Relaxed surfaces of TiO2 (C2/m)

Miller indices refer to the conventional cell with roughly a = 12.2 Å, b = 3.7 Å, c = 6.5 Å, beta = 107.0°. A slab's termination, or an adsorbate's site, needn't be the most stable one. Unless it was free, the lattice is the bulk crystal's, which may come from another functional.

A (001) slab (16 O and 8 Ti atoms), relaxed in r2SCAN:
24
Lattice="3.7332 0 0 -1.8666 6.0935 0 0 0 25.6238" pbc="T T F"
O 0 0.013 7.357
O 0 3.846 7.532
O 1.867 2.229 7.593
Ti 0 1.767 7.891
Ti 1.867 4.325 7.886
O 0 1.634 9.697
O 1.867 4.452 9.657
Ti 0 1.833 11.467
O 0 3.837 11.543
Ti 1.867 4.319 11.48
O 1.867 2.205 11.856
O 0 0.006 11.992
O 1.867 4.168 13.632
O 0 1.969 13.767
O 1.867 0.337 14.081
Ti 1.867 5.948 14.144
Ti 1.867 2.341 14.157
O 1.867 2.54 15.927
O 1.867 5.816 15.966
Ti 1.867 2.407 17.733
Ti 1.867 5.942 17.738
O 0 1.945 18.031
O 1.867 0.328 18.091
O 1.867 4.161 18.267

A (110) slab (24 O and 12 Ti atoms), relaxed in r2SCAN:
36
Lattice="6.373 0 0 -1.8353 6.2993 0 0 0 24.3809" pbc="T T F"
O 1.131 4.458 7.305
O 2.848 2.287 7.812
O 4.889 0.074 7.918
Ti 2.805 4.552 8.027
O 4.689 3.928 8.119
Ti 4.604 1.82 8.448
O 0.095 2.309 8.833
Ti 0.008 4.374 8.76
O -0.197 6.224 9.018
Ti 1.805 1.653 9.259
O 2.041 4.188 9.623
O 3.799 1.616 10.019
O -0.174 4.201 10.819
O 1.617 1.947 11.237
Ti 1.689 4.275 11.558
O 1.873 5.992 11.87
Ti 3.531 1.54 11.998
O 3.45 3.654 11.954
O 5.274 2.008 12.426
Ti -1.181 4.122 12.383
O -1.358 5.969 12.511
Ti 0.661 1.387 12.823
O 0.734 3.715 13.144
O 2.525 1.461 13.562
O 4.925 4.046 14.362
O 0.31 1.474 14.758
Ti 0.546 4.009 15.122
O 0.712 5.738 15.363
O 2.255 3.353 15.548
Ti 2.343 1.288 15.621
Ti 4.119 3.842 15.933
O 4.035 1.735 16.262
Ti 5.919 1.111 16.354
O 3.834 5.588 16.463
O -0.497 3.375 16.569
O 1.22 1.205 17.076
